Relaxed structures from a DFT study of an O vacancy near the interface of GeO2 on Ge(001)

They can include metastable forms and reference structures, such as a clean host or a free molecule. Learned potentials proposed many of the starting structures, and made any amorphous part.

A periodic cell (Ge124H6O62, charge -2), relaxed in r2SCAN:
192
Lattice="11.3532 0 0 0 11.3532 0 0.4811 -0.3806 28.5721" pbc="T T T"
O 8.311 1.937 0.036
O 4.939 5.043 0.153
O 5.792 0.666 0.593
O 3.176 2.883 0.858
O 8.641 8.253 0.852
H 11.191 5.468 1.089
Ge 3.967 9.396 1.225
Ge 7.247 1.383 1.342
Ge 2.097 7.539 1.253
Ge 9.801 9.5 1.399
Ge 2.004 1.688 1.503
Ge 4.276 4.12 1.527
Ge 10.216 4.394 1.557
Ge 7.445 7.178 1.67
Ge 0.243 8.405 2.678
Ge 8.603 11.204 2.711
Ge 0.203 2.793 2.8
Ge 5.938 2.854 2.814
Ge 2.915 5.704 2.751
Ge 5.703 8.475 2.812
Ge 3.11 11.209 2.753
Ge 8.742 5.638 3.026
Ge 10.079 1.3 4.117
Ge 4.5 1.331 4.174
Ge 1.572 4.246 4.229
Ge 4.415 6.974 4.242
Ge 1.54 9.926 4.163
Ge 7.192 9.862 4.209
Ge 7.274 4.209 4.329
Ge 10.227 7.079 4.281
Ge 8.711 2.722 5.621
Ge 3.04 2.777 5.566
Ge 2.979 8.463 5.577
Ge 8.692 8.48 5.601
Ge 0.109 11.274 5.611
Ge 5.86 -0.056 5.665
Ge 0.205 5.619 5.709
Ge 5.807 5.587 5.7
Ge 1.579 1.357 6.975
Ge 7.271 7.046 7.022
Ge 4.408 9.857 7.025
Ge 7.291 1.336 7.077
Ge 4.41 4.15 7.092
Ge 10.109 4.165 7.051
Ge 1.623 7.046 7.082
Ge 10.073 9.874 7.079
Ge 2.979 -0.071 8.41
Ge 8.668 5.603 8.428
Ge 5.843 8.444 8.45
Ge 8.677 -0.075 8.518
Ge 5.853 2.74 8.48
Ge 0.19 2.752 8.451
Ge 3.016 5.603 8.502
Ge 0.158 8.437 8.469
Ge 4.398 1.318 9.858
Ge 10.137 1.341 9.898
Ge 1.582 4.167 9.903
Ge 7.27 4.195 9.862
Ge 4.456 7.018 9.902
Ge 10.081 6.998 9.872
Ge 7.239 9.848 9.911
Ge 1.599 9.856 9.857
Ge 0.199 -0.11 11.297
Ge 5.773 -0.102 11.297
Ge 3.015 2.736 11.307
Ge 8.715 2.806 11.264
Ge 5.854 5.571 11.313
Ge 11.493 5.581 11.299
Ge 8.668 8.408 11.307
Ge 3.023 8.456 11.287
Ge 7.218 1.397 12.578
Ge 1.626 1.28 12.731
Ge 4.42 4.163 12.741
Ge 1.586 7.021 12.659
Ge 7.252 6.983 12.742
Ge 10.132 9.816 12.699
Ge 10.109 4.173 12.77
Ge 4.387 9.849 12.791
Ge 8.629 -0.035 13.907
Ge 5.86 2.726 14.13
Ge 11.567 2.692 14.113
Ge 2.958 5.601 14.098
Ge 8.69 5.614 14.19
Ge 5.797 8.379 14.155
Ge 11.581 8.394 14.153
Ge 2.989 -0.099 14.279
Ge 7.324 9.862 15.341
Ge 10.065 1.238 15.399
Ge 1.627 4.12 15.527
Ge 4.542 1.267 15.636
Ge 7.254 4.16 15.562
Ge 4.285 7.021 15.601
Ge 10.192 6.966 15.611
Ge 1.556 9.801 15.735
Ge 9.169 8.946 16.615
Ge 8.914 2.856 16.794
Ge 10.889 10.769 16.778
Ge 3.361 3.019 16.906
Ge 11.344 5.241 16.945
Ge 5.638 5.453 16.87
Ge 6.008 11.115 16.916
Ge 2.957 8.395 17.234
O 10.067 4.074 17.311
O 4.479 4.267 17.531
H 6.885 0.61 17.832
O 6.428 6.421 18.135
O 8.4 8.83 18.218
O 8.408 2.105 18.322
H 0.549 5.534 18.315
O 10.783 0.142 18.409
O 2.62 2.329 18.352
O 2.05 7.384 18.437
Ge 4.691 9.689 18.393
O 10.673 7.462 19.281
O 3.923 11.008 19.28
O 6.681 3.836 19.535
O 5.525 8.706 19.615
O 1.099 9.675 19.608
Ge 6.354 7.17 19.727
Ge 0.976 7.93 19.736
Ge 9.199 8.337 19.699
Ge 8.179 2.944 19.838
Ge 11.083 10.717 19.947
Ge 2.585 2.844 20.026
O 9.581 3.897 20.169
O 1.019 3.535 20.265
O 3.774 4.093 20.286
O 7.953 7.38 20.436
O 9.723 9.775 20.555
Ge 5.443 4.356 20.687
O 5.543 6.089 20.84
Ge 3.933 0.134 20.953
O 11.529 0.61 21.038
O 2.832 1.476 21.071
O 7.966 1.846 21.177
O 5.558 0.641 21.34
Ge 10.954 3.806 21.252
O 1.388 7.457 21.341
O 10.983 5.405 21.834
O 3.451 10.148 21.934
Ge 6.495 1.874 22.139
O 5.827 3.495 22.157
O 10.749 2.701 22.586
O 5.617 8.349 22.6
Ge 11.274 1.039 22.715
Ge 0.466 6.671 22.672
Ge 4.364 9.399 23.235
O 10.091 -0.048 23.339
O 10.575 7.584 23.424
O 3.472 2.763 23.591
O 7.676 6.407 23.628
O 1.34 0.941 23.727
O 1.778 6.061 23.676
O 6.854 1.512 23.784
Ge 6.134 7.1 23.79
H 3.927 3.556 23.903
O 4.663 6.054 23.964
O 3.127 8.529 24.117
O 4.929 10.775 24.178
Ge 3.143 6.806 24.468
Ge 2.171 2.209 24.61
O 7.85 10.36 24.573
Ge 6.464 0.057 24.678
Ge 9.339 6.939 24.743
Ge 9.435 -0.308 24.95
O 10.255 5.26 24.899
O 1.109 3.514 24.971
O 5.867 8.211 25.165
O 10.263 9.724 25.733
H 9.404 0.959 25.778
Ge 11.242 4.316 25.926
O 2.896 1.514 26.042
O 2.97 6.543 26.2
O 6.336 0.646 26.324
O 1.553 10.345 26.442
O 10.366 3.005 26.759
O 0.472 7.766 26.906
Ge 5.878 7.926 26.872
Ge 11.478 9.466 26.935
Ge 2.581 0.209 27.131
O 6.863 6.492 27.061
O 0.752 5.099 27.268
Ge 1.688 6.588 27.429
H 4.523 7.754 27.505
O 6.635 9.398 27.521
O 4.087 10.775 27.563
Ge 5.835 10.955 27.624
O 8.027 4.13 27.828
Ge 9.441 3.171 28.241
Ge 7.012 5.417 28.442
O 10.895 9.936 28.521
O 1.745 0.751 28.567

A periodic cell (Ge124H6O62, charge -1, net moment 1 μB), relaxed in r2SCAN:
192
Lattice="11.3532 0 0 0 11.3532 0 0.4811 -0.3806 28.5721" pbc="T T T"
O 4.967 4.895 0.122
H 4.345 9.273 0.063
O 5.706 0.686 0.58
O 3.137 2.864 0.845
O 8.608 8.232 0.796
H 11.147 5.429 1.035
Ge 7.18 1.378 1.295
Ge 2.014 7.442 1.3
Ge 1.947 1.678 1.446
Ge 9.764 9.48 1.366
Ge 4.275 4.058 1.517
Ge 10.172 4.366 1.536
Ge 3.844 9.173 1.485
Ge 7.433 7.118 1.614
Ge 0.192 8.399 2.692
Ge 3.042 11.192 2.691
Ge 8.565 11.198 2.655
Ge 0.166 2.765 2.776
Ge 5.919 2.813 2.826
Ge 2.933 5.647 2.765
Ge 5.729 8.363 2.844
Ge 8.722 5.617 3.011
Ge 4.483 1.272 4.145
Ge 10.049 1.268 4.092
Ge 1.545 4.207 4.21
Ge 1.523 9.896 4.158
Ge 7.17 9.859 4.18
Ge 7.257 4.187 4.32
Ge 4.396 6.922 4.28
Ge 10.201 7.045 4.277
Ge 3.02 2.733 5.537
Ge 8.7 2.701 5.607
Ge 2.962 8.436 5.586
Ge 8.67 8.465 5.578
Ge 0.103 11.266 5.594
Ge 0.191 5.589 5.699
Ge 5.809 5.558 5.718
Ge 5.84 11.267 5.659
Ge 1.567 1.34 6.973
Ge 10.098 4.141 7.044
Ge 7.268 7.034 7.022
Ge 4.398 9.832 7.027
Ge 7.279 1.316 7.061
Ge 4.394 4.11 7.072
Ge 1.605 7.015 7.078
Ge 10.064 9.853 7.051
Ge 2.973 -0.085 8.405
Ge 0.182 2.738 8.448
Ge 8.667 5.588 8.421
Ge 5.84 8.428 8.45
Ge 8.675 -0.092 8.499
Ge 5.845 2.72 8.471
Ge 3.009 5.573 8.487
Ge 0.145 8.419 8.456
Ge 7.264 4.181 9.85
Ge 1.589 9.841 9.842
Ge 4.392 1.304 9.855
Ge 10.129 1.324 9.889
Ge 1.578 4.148 9.9
Ge 4.452 6.994 9.888
Ge 10.075 6.984 9.869
Ge 7.241 9.837 9.904
Ge 0.197 -0.121 11.286
Ge 5.777 -0.109 11.291
Ge 3.016 2.725 11.31
Ge 8.709 2.794 11.254
Ge 5.853 5.558 11.304
Ge 11.494 5.572 11.29
Ge 3.022 8.443 11.268
Ge 8.667 8.4 11.306
Ge 7.213 1.395 12.582
Ge 1.589 7.013 12.645
Ge 1.627 1.262 12.727
Ge 4.425 4.157 12.74
Ge 7.246 6.974 12.735
Ge 10.133 9.813 12.694
Ge 10.107 4.162 12.755
Ge 4.388 9.838 12.777
Ge 8.633 -0.035 13.903
Ge 5.861 2.727 14.142
Ge 11.57 2.685 14.099
Ge 2.966 5.604 14.089
Ge 0.238 8.39 14.138
Ge 8.69 5.606 14.175
Ge 5.794 8.373 14.153
Ge 2.995 -0.113 14.279
Ge 7.327 9.857 15.332
Ge 10.069 1.242 15.396
Ge 1.635 4.116 15.502
Ge 4.537 1.266 15.645
Ge 7.266 4.164 15.571
Ge 4.283 7.021 15.609
Ge 10.197 6.963 15.583
Ge 1.567 9.779 15.738
Ge 9.181 8.94 16.596
Ge 8.94 2.873 16.802
Ge 10.901 10.762 16.754
Ge 6.028 -0.226 16.907
Ge 3.354 3.028 16.912
Ge 11.363 5.253 16.912
Ge 5.646 5.462 16.876
O 10.095 4.091 17.319
Ge 2.969 8.391 17.271
O 4.497 4.258 17.523
H 6.914 0.626 17.814
O 6.397 6.463 18.142
O 8.437 8.812 18.208
H 0.593 5.584 18.263
O 10.815 0.13 18.387
O 8.461 2.155 18.352
O 2.567 2.407 18.369
Ge 4.71 9.719 18.397
O 2.104 7.381 18.517
O 10.701 7.437 19.342
O 3.956 11.068 19.259
O 6.734 3.915 19.547
O 5.55 8.756 19.633
O 1.128 9.668 19.636
Ge 6.365 7.211 19.734
Ge 9.226 8.342 19.698
Ge 8.235 3.028 19.847
Ge 0.999 7.927 19.785
Ge 11.112 10.723 19.93
Ge 2.608 2.915 20.043
O 9.622 4.009 20.209
O 3.819 4.147 20.268
O 1.073 3.648 20.369
O 7.969 7.406 20.444
O 9.751 9.787 20.545
Ge 5.48 4.409 20.694
Ge 3.978 0.2 20.93
O 5.571 6.14 20.871
O 11.579 0.627 21.001
O 2.88 1.541 21.077
O 8.018 1.917 21.174
O 5.605 0.697 21.328
Ge 10.972 3.847 21.314
O 1.366 7.472 21.418
O 3.502 10.198 21.9
Ge 6.546 1.928 22.127
O 11.004 5.363 22.102
O 5.855 3.54 22.163
O 10.689 2.664 22.563
O 5.68 8.412 22.606
Ge 11.306 1.038 22.677
Ge 0.498 6.71 22.779
Ge 4.429 9.49 23.206
O 10.187 -0.113 23.315
O 10.543 7.603 23.512
O 3.431 2.905 23.603
O 7.74 6.463 23.649
O 1.379 0.999 23.682
O 6.941 1.571 23.769
Ge 6.184 7.221 23.846
O 1.787 6.234 23.878
H 3.92 3.65 23.976
O 4.724 6.178 24.028
O 5.002 10.871 24.12
O 3.231 8.652 24.162
Ge 2.136 2.289 24.592
Ge 3.232 6.952 24.581
O 7.915 10.43 24.608
Ge 6.525 0.133 24.671
Ge 9.281 6.916 24.682
Ge 9.526 -0.279 24.932
O 0.981 3.552 24.877
O 10.121 5.333 25.076
O 6.127 8.305 25.225
H 9.574 1.005 25.734
O 10.257 9.708 25.749
O 2.84 1.595 26.035
Ge 11.237 4.355 25.964
O 6.34 0.69 26.315
O 3.095 6.736 26.32
O 1.546 10.376 26.391
Ge 7.331 8.075 26.54
O 10.393 3.035 26.793
O 0.48 7.779 26.941
Ge 11.501 9.486 26.935
Ge 2.594 0.234 27.08
O 0.868 5.119 27.223
O 6.459 6.593 27.169
Ge 1.739 6.639 27.439
O 4.09 10.812 27.531
O 6.744 9.453 27.611
Ge 5.85 10.944 27.581
O 8.088 4.303 27.687
Ge 9.366 3.218 28.21
Ge 6.927 5.443 28.373
O 1.714 0.742 28.508
O 8.652 1.625 28.533
O 10.903 9.939 28.522

A periodic cell (Ge124H6O62, charge +1, net moment 1 μB), relaxed in r2SCAN:
192
Lattice="11.3532 0 0 0 11.3532 0 0.4811 -0.3806 28.5721" pbc="T T T"
O 8.258 1.946 0.01
O 4.937 5.048 0.1
O 5.705 0.747 0.625
O 3.141 2.914 0.81
O 8.627 8.257 0.815
H 11.147 5.489 1.041
Ge 7.204 1.413 1.334
Ge 2.02 7.514 1.258
Ge 3.841 9.354 1.444
Ge 9.764 9.523 1.361
Ge 1.95 1.746 1.465
Ge 4.265 4.131 1.474
Ge 10.184 4.418 1.543
Ge 7.453 7.165 1.635
Ge 2.924 5.713 2.741
Ge 0.202 8.453 2.681
Ge 8.582 11.237 2.683
Ge 0.173 2.831 2.793
Ge 5.92 2.894 2.81
Ge 5.727 8.457 2.806
Ge 3.043 11.3 2.769
Ge 8.733 5.657 3.031
Ge 10.06 1.323 4.098
Ge 4.504 1.366 4.169
Ge 1.553 4.274 4.211
Ge 4.392 6.997 4.242
Ge 1.521 9.944 4.167
Ge 7.181 9.903 4.186
Ge 7.256 4.239 4.326
Ge 10.215 7.099 4.275
Ge 0.096 -0.039 5.61
Ge 8.699 2.747 5.616
Ge 3.023 2.806 5.561
Ge 2.964 8.489 5.589
Ge 8.674 8.505 5.592
Ge 5.848 -0.033 5.666
Ge 0.197 5.646 5.711
Ge 5.801 5.625 5.705
Ge 1.568 1.388 6.973
Ge 10.1 4.189 7.042
Ge 7.266 7.077 7.023
Ge 4.4 9.882 7.024
Ge 7.283 1.361 7.069
Ge 4.398 4.179 7.079
Ge 1.611 7.068 7.083
Ge 10.06 9.901 7.061
Ge 2.971 -0.04 8.415
Ge 8.664 5.629 8.431
Ge 8.671 -0.05 8.52
Ge 0.178 2.779 8.458
Ge 5.843 2.77 8.479
Ge 3.006 5.625 8.508
Ge 0.143 8.466 8.47
Ge 5.837 8.472 8.459
Ge 1.587 9.885 9.85
Ge 4.39 1.347 9.857
Ge 10.127 1.364 9.899
Ge 1.574 4.189 9.903
Ge 7.263 4.221 9.857
Ge 4.45 7.042 9.899
Ge 10.075 7.025 9.871
Ge 7.236 9.875 9.911
Ge 0.192 -0.085 11.307
Ge 5.771 -0.071 11.304
Ge 3.007 2.761 11.321
Ge 8.701 2.83 11.273
Ge 5.849 5.595 11.322
Ge 11.488 5.608 11.307
Ge 8.664 8.433 11.319
Ge 3.014 8.482 11.289
Ge 7.211 1.422 12.592
Ge 1.622 1.298 12.737
Ge 4.42 4.185 12.746
Ge 1.585 7.044 12.657
Ge 7.248 7.008 12.744
Ge 10.133 9.836 12.704
Ge 10.102 4.196 12.768
Ge 4.383 9.877 12.785
Ge 8.629 -0.01 13.923
Ge 11.562 2.717 14.125
Ge 2.958 5.626 14.11
Ge 5.851 2.748 14.159
Ge 8.684 5.635 14.203
Ge 5.792 8.403 14.163
Ge 11.582 8.411 14.163
Ge 2.988 -0.074 14.294
Ge 7.314 9.888 15.345
Ge 10.063 1.267 15.41
Ge 1.621 4.147 15.527
Ge 7.25 4.188 15.577
Ge 4.284 7.049 15.605
Ge 10.189 6.987 15.615
Ge 4.532 1.287 15.664
Ge 1.556 9.821 15.735
Ge 9.161 8.968 16.619
Ge 8.911 2.883 16.822
Ge 10.888 10.79 16.783
Ge 6.014 -0.214 16.936
Ge 3.341 3.05 16.938
Ge 5.632 5.48 16.899
Ge 11.342 5.264 16.962
Ge 2.963 8.422 17.245
O 10.066 4.1 17.327
O 4.473 4.289 17.543
H 6.898 0.637 17.843
O 6.392 6.456 18.171
O 8.396 8.837 18.221
H 0.558 5.536 18.332
O 10.814 0.145 18.421
O 8.418 2.14 18.355
O 2.56 2.413 18.389
O 2.043 7.385 18.418
Ge 4.699 9.715 18.419
O 10.659 7.445 19.311
O 3.944 11.066 19.274
O 6.702 3.89 19.578
O 1.115 9.657 19.648
Ge 0.968 7.916 19.713
Ge 9.193 8.353 19.702
O 5.509 8.736 19.664
Ge 6.344 7.201 19.763
Ge 8.192 2.985 19.868
Ge 11.101 10.715 19.954
Ge 2.594 2.903 20.069
O 9.601 3.938 20.21
O 3.799 4.139 20.309
O 1.06 3.638 20.401
O 7.95 7.413 20.465
O 9.739 9.779 20.564
Ge 5.461 4.396 20.733
Ge 3.95 0.184 20.947
O 5.572 6.128 20.915
O 11.561 0.598 21.052
O 2.848 1.521 21.094
O 7.979 1.884 21.205
Ge 10.941 3.784 21.319
O 1.392 7.375 21.308
O 5.569 0.659 21.393
O 3.48 10.165 21.902
O 10.929 5.32 22.093
Ge 6.511 1.903 22.167
O 5.838 3.524 22.203
O 10.676 2.637 22.607
Ge 11.256 0.996 22.724
Ge 0.553 6.619 22.663
O 5.725 8.453 22.698
Ge 4.383 9.476 23.224
O 10.105 -0.136 23.339
O 10.652 7.564 23.458
O 3.447 2.767 23.624
O 1.846 6.085 23.723
O 1.314 0.931 23.752
O 6.875 1.536 23.818
O 7.792 6.595 23.8
Ge 6.185 7.262 23.932
H 3.979 3.476 24.005
O 4.787 6.139 24.044
O 3.168 8.557 24.09
O 4.901 10.834 24.207
Ge 3.219 6.854 24.486
Ge 2.133 2.209 24.619
Ge 9.442 6.865 24.603
O 7.817 10.36 24.602
Ge 6.451 0.089 24.7
O 1.038 3.532 24.9
Ge 9.431 10.987 24.942
O 10.14 5.279 25.07
O 5.879 8.325 25.312
O 10.193 9.595 25.706
H 9.481 0.879 25.804
Ge 11.266 4.296 25.974
O 2.825 1.541 26.084
O 3.037 6.611 26.22
O 6.304 0.643 26.358
O 1.5 10.349 26.406
O 10.39 2.995 26.782
O 0.463 7.736 26.867
Ge 11.447 9.437 26.898
Ge 5.874 7.957 27.008
Ge 2.53 0.197 27.133
O 6.907 6.545 27.068
O 0.834 5.094 27.25
Ge 1.718 6.614 27.403
O 4.028 10.748 27.615
Ge 5.774 -0.361 27.669
H 4.545 7.709 27.677
O 6.564 9.423 27.726
O 8.037 4.149 27.755
Ge 9.413 3.168 28.236
Ge 7.019 5.406 28.411
O 10.876 9.924 28.478
O 1.689 0.731 28.569

A periodic cell (Ge124H6O62, charge +2), relaxed in r2SCAN:
192
Lattice="11.3532 0 0 0 11.3532 0 0.4811 -0.3806 28.5721" pbc="T T T"
H 4.331 9.304 0.027
O 4.985 4.788 0.082
O 5.685 0.665 0.569
O 3.118 2.829 0.842
O 8.595 8.186 0.79
H 11.132 5.418 0.997
Ge 7.167 1.37 1.245
Ge 2.059 7.412 1.261
Ge 9.791 9.408 1.318
Ge 1.909 1.665 1.444
Ge 4.274 4.009 1.493
Ge 10.163 4.352 1.503
Ge 3.852 9.175 1.455
Ge 7.418 7.073 1.603
Ge 8.591 11.183 2.59
Ge 0.206 8.338 2.675
Ge 3.023 11.17 2.678
Ge 0.149 2.768 2.779
Ge 5.917 2.774 2.828
Ge 2.95 5.627 2.754
Ge 5.728 8.354 2.825
Ge 8.719 5.583 3.002
Ge 4.468 1.248 4.123
Ge 10.041 1.251 4.061
Ge 1.517 9.865 4.132
Ge 7.185 9.856 4.124
Ge 1.543 4.204 4.189
Ge 7.249 4.164 4.303
Ge 4.401 6.914 4.261
Ge 10.199 7.011 4.257
Ge 3.013 2.721 5.535
Ge 8.698 2.678 5.601
Ge 2.958 8.421 5.58
Ge 8.667 8.453 5.559
Ge 0.094 11.245 5.574
Ge 5.846 11.246 5.638
Ge 5.804 5.545 5.71
Ge 0.194 5.578 5.704
Ge 1.553 1.323 6.95
Ge 7.266 1.305 7.042
Ge 10.094 4.127 7.025
Ge 7.263 7.024 7
Ge 4.399 9.82 7.003
Ge 10.054 9.845 7.029
Ge 4.385 4.105 7.058
Ge 1.6 7.013 7.069
Ge 2.97 -0.091 8.397
Ge 0.172 2.721 8.448
Ge 8.663 5.583 8.417
Ge 5.835 8.418 8.447
Ge 8.667 -0.1 8.497
Ge 5.836 2.715 8.469
Ge 3.002 5.57 8.491
Ge 11.488 8.419 8.457
Ge 4.383 1.301 9.842
Ge 7.251 4.183 9.839
Ge 1.578 9.845 9.83
Ge 10.108 1.323 9.886
Ge 1.566 4.144 9.883
Ge 4.44 6.997 9.884
Ge 10.068 6.984 9.856
Ge 7.231 9.832 9.889
Ge 5.772 -0.106 11.292
Ge 11.541 -0.115 11.293
Ge 3.007 2.73 11.307
Ge 8.685 2.799 11.268
Ge 5.843 5.56 11.314
Ge 11.483 5.566 11.291
Ge 3.007 8.448 11.277
Ge 8.659 8.4 11.305
Ge 7.188 1.401 12.593
Ge 1.576 7.007 12.635
Ge 1.617 1.282 12.715
Ge 4.413 4.155 12.74
Ge 7.241 6.981 12.729
Ge 10.122 9.814 12.685
Ge 10.09 4.17 12.758
Ge 4.377 9.855 12.769
Ge 8.63 -0.017 13.911
Ge 11.563 2.702 14.115
Ge 2.953 5.604 14.1
Ge 5.79 8.385 14.146
Ge 11.57 8.381 14.13
Ge 5.826 2.725 14.18
Ge 8.672 5.611 14.198
Ge 2.992 -0.069 14.272
Ge 7.296 9.892 15.319
Ge 10.069 1.258 15.405
Ge 1.607 4.142 15.525
Ge 7.237 4.168 15.585
Ge 4.288 7.029 15.584
Ge 10.171 6.983 15.598
Ge 4.487 1.295 15.713
Ge 1.554 9.816 15.656
Ge 9.144 8.973 16.583
Ge 10.906 10.762 16.747
Ge 8.937 2.892 16.817
Ge 6.025 -0.196 16.93
Ge 11.338 5.282 16.949
Ge 5.616 5.462 16.906
Ge 3.275 3.072 17.016
Ge 2.983 8.469 17.16
O 10.063 4.126 17.355
O 4.45 4.293 17.585
H 6.927 0.654 17.823
O 6.399 6.45 18.159
O 8.363 8.881 18.185
H 0.56 5.563 18.319
O 1.973 7.488 18.306
O 10.957 0.081 18.398
O 8.529 2.151 18.382
Ge 4.699 9.736 18.396
O 2.381 2.583 18.479
O 10.635 7.521 19.306
O 3.909 11.053 19.28
O 6.738 3.893 19.559
O 5.483 8.729 19.637
Ge 6.343 7.212 19.74
Ge 0.96 7.939 19.654
Ge 9.16 8.432 19.667
Ge 8.235 3.011 19.863
O 1.126 9.645 19.973
Ge 11.104 10.745 19.987
Ge 2.572 2.929 20.184
O 9.607 4.028 20.321
O 3.832 4.113 20.363
O 7.956 7.446 20.435
O 9.68 9.862 20.534
Ge 5.501 4.39 20.732
O 1.13 3.749 20.796
O 5.611 6.12 20.902
Ge 3.978 0.167 20.954
O 11.456 0.734 21.013
O 2.83 1.475 21.108
O 1.483 7.052 21.076
O 8.04 1.882 21.173
O 5.594 0.719 21.319
Ge 10.884 3.744 21.463
O 3.625 10.119 21.926
Ge 6.572 1.904 22.135
O 5.936 3.539 22.195
O 10.87 5.307 22.424
O 5.907 8.365 22.533
Ge 0.854 6.621 22.619
Ge 11.262 0.998 22.734
O 10.53 2.602 22.715
Ge 4.624 9.408 23.177
O 10.252 -0.246 23.357
O 8.049 6.367 23.372
O 10.888 7.536 23.398
O 3.464 2.902 23.586
O 2.13 6.071 23.634
O 1.382 1.04 23.657
Ge 9.741 6.218 23.735
Ge 6.454 7.152 23.721
O 6.983 1.559 23.772
O 5.055 6.047 23.935
H 4.101 3.465 24.044
O 3.481 8.47 24.126
O 5.127 10.765 24.147
Ge 3.533 6.766 24.506
Ge 2.143 2.327 24.562
Ge 6.591 0.148 24.717
O 7.972 10.45 24.719
O 0.971 3.619 24.764
Ge 9.628 10.945 24.998
O 6.492 8.164 25.102
O 10.083 5.362 25.192
O 10.278 9.48 25.707
H 9.827 0.843 25.831
Ge 11.294 4.31 25.974
O 2.754 1.726 26.076
O 3.272 6.377 26.188
O 6.278 0.76 26.319
O 1.433 10.545 26.283
O 0.884 7.782 26.634
Ge 7.376 8.06 26.684
O 10.388 3.032 26.753
Ge 11.601 9.381 26.828
Ge 2.492 0.327 27.076
O 0.889 5.12 27.2
O 6.356 6.609 27.223
Ge 1.929 6.558 27.34
O 6.473 9.444 27.482
Ge 5.741 -0.348 27.557
O 8.101 4.338 27.62
O 3.982 10.909 27.551
Ge 9.34 3.226 28.174
Ge 6.897 5.412 28.352
O 1.612 0.786 28.518
O 8.606 1.639 28.471
O 11.052 9.709 28.458
